Relaxed structures from a DFT study of an adlayer of ZrCp on Si-terminated ZrSi2(021) (axes c < a < b)

They can include metastable forms and reference structures, such as a clean host or a free molecule. Learned potentials proposed many of the starting structures, and made any amorphous part.

A slab (30 C, 30 H, 36 Si and 24 Zr atoms), relaxed in rev-vdW-DF2 with the first 30 atoms held:
120
Lattice="9.9472 0 0 -3.7619 9.2084 0 0 0 30" pbc="T T F"
Si 2.498 0.55 6
Si 4.559 3.619 6
Si 6.621 6.689 6
Si 7.399 1.712 6.352
Si -0.487 4.781 6.352
Si 1.575 7.851 6.352
Zr 9.669 0.187 7.045
Zr 1.783 3.256 7.045
Zr 3.845 6.326 7.045
Zr 4.782 1.242 7.301
Zr 6.844 4.311 7.301
Zr -1.041 7.381 7.301
Si -0.833 2.787 7.994
Si 1.229 5.856 7.994
Si 3.291 8.926 7.994
Si 2.007 0.879 8.345
Si 4.068 3.949 8.345
Si 6.13 7.018 8.345
Si 5.917 2.707 9.291
Si -1.969 5.777 9.291
Si 0.093 8.846 9.291
Si 8.756 0.8 9.642
Si 0.871 3.869 9.642
Si 2.932 6.939 9.642
Zr 3.141 2.345 10.335
Zr 5.202 5.414 10.335
Zr -2.683 8.484 10.335
Zr 6.14 0.33 10.591
Zr 8.202 3.4 10.591
Zr 0.316 6.469 10.591
Si 0.518 1.876 11.258
Si 2.579 4.964 11.254
Si 4.631 8.016 11.267
Si 5.426 3.058 11.645
Si -2.472 6.114 11.682
Si -0.406 9.157 11.668
Si 7.298 1.803 12.487
Si -0.68 4.873 12.626
Si 1.415 7.964 12.637
Si 2.248 2.994 12.944
Si 4.3 6.014 13.035
Si -3.548 9.039 13.027
Zr 4.545 1.41 13.578
Zr 6.581 4.465 13.693
Zr -1.253 7.508 13.699
Zr -0.433 2.45 13.775
Zr 1.602 5.578 13.757
Zr 3.739 8.678 13.778
Si 1.999 1.028 14.392
Si 3.946 4.009 14.591
Si 6.001 7.07 14.638
Si 6.919 1.984 14.749
Si -0.792 4.846 15.091
Si 1.452 8.048 15.184
Zr 1.605 3.475 16.002
Zr 3.587 6.382 16.023
Zr 0.334 0.114 16.119
H -0.9 7.695 16.211
H 5.079 1.451 16.46
Zr 8.016 2.825 16.948
H 3.296 0.977 17.007
Zr 0.581 6.192 17.042
C -1.41 8.177 17.067
H 3.369 9.148 17.133
C 5.774 1.678 17.262
C 2.497 0.349 17.377
H -1.674 5.324 17.521
H 5.533 5.549 17.504
H 3.308 2.837 17.647
H 4.786 8.076 17.602
C 6.78 0.779 17.744
C 2.404 4.889 17.748
H 3.518 5.174 17.651
H 7.007 6.69 17.697
C -2.546 7.69 17.753
H 0.156 3.234 18
H 5.095 3.66 17.981
C 5.774 2.827 18.079
C 2.528 3.445 18.14
C 1.474 0.689 18.296
C 4.447 7.335 18.347
C 5.009 6.017 18.352
C -1.24 5.006 18.486
C -3.051 8.742 18.551
C -0.544 3.755 18.698
H 1.321 1.639 18.776
C 7.406 1.417 18.869
C 1.931 5.62 18.993
Zr 2.022 8.019 19.005
C 6.75 2.643 19.089
H 6.12 8.671 19.296
H 8.289 1.087 19.402
H 2.783 6.262 19.388
C 2.385 3.402 19.569
H 4.151 1.367 19.723
C 5.065 5.546 19.694
H -1.034 8.258 19.729
C -1.688 5.448 19.762
C 4.231 7.689 19.761
H 7.009 3.354 19.866
H -2.304 6.321 19.949
H 5.361 4.555 20.017
C -0.514 3.516 20.085
C 1.942 4.598 20.054
H 2.519 2.515 20.19
C -0.096 8.443 20.238
H 4.318 8.691 20.174
C 4.397 0.453 20.257
C 4.648 6.559 20.539
H -0.04 2.669 20.575
C -1.225 4.55 20.73
C 0.61 7.504 21.034
C 5.544 0.261 21.075
H 1.733 4.803 21.103
H 0.301 6.477 21.197
H 6.3 1.009 21.295
H 4.605 6.498 21.626
C 1.763 8.137 21.554
H -1.391 4.631 21.805
H 2.508 7.679 22.201

A slab (36 Si and 18 Zr atoms), relaxed in rev-vdW-DF2 with the first 30 atoms held:
54
Lattice="9.9472 0 0 -3.7619 9.2084 0 0 0 30" pbc="T T F"
Si 2.498 0.55 6
Si 4.559 3.619 6
Si 6.621 6.689 6
Si 7.399 1.712 6.352
Si -0.487 4.781 6.352
Si 1.575 7.851 6.352
Zr 9.669 0.187 7.045
Zr 1.783 3.256 7.045
Zr 3.845 6.326 7.045
Zr 4.782 1.242 7.301
Zr 6.844 4.311 7.301
Zr -1.041 7.381 7.301
Si -0.833 2.787 7.994
Si 1.229 5.856 7.994
Si 3.291 8.926 7.994
Si 2.007 0.879 8.345
Si 4.068 3.949 8.345
Si 6.13 7.018 8.345
Si 5.917 2.707 9.291
Si -1.969 5.777 9.291
Si 0.093 8.846 9.291
Si 8.756 0.8 9.642
Si 0.871 3.869 9.642
Si 2.932 6.939 9.642
Zr 3.141 2.345 10.335
Zr 5.202 5.414 10.335
Zr -2.683 8.484 10.335
Zr 6.14 0.33 10.591
Zr 8.202 3.4 10.591
Zr 0.316 6.469 10.591
Si 0.515 1.882 11.28
Si 2.576 4.951 11.28
Si 4.638 8.02 11.28
Si 5.394 3.058 11.665
Si -2.492 6.129 11.665
Si -0.43 9.198 11.665
Si 7.223 1.83 12.594
Si -0.663 4.901 12.594
Si 1.398 7.969 12.594
Si 2.26 2.937 13.002
Si 4.321 6.006 13.002
Si -3.565 9.076 13.004
Zr 4.559 1.392 13.642
Zr 6.62 4.462 13.642
Zr -1.265 7.532 13.642
Zr -0.394 2.493 13.871
Zr 1.667 5.562 13.87
Zr 3.729 8.63 13.871
Si 1.815 1.009 14.527
Si 3.876 4.078 14.528
Si 5.938 7.147 14.527
Si 7.025 1.963 14.931
Si -0.86 5.033 14.932
Si 1.201 8.101 14.932
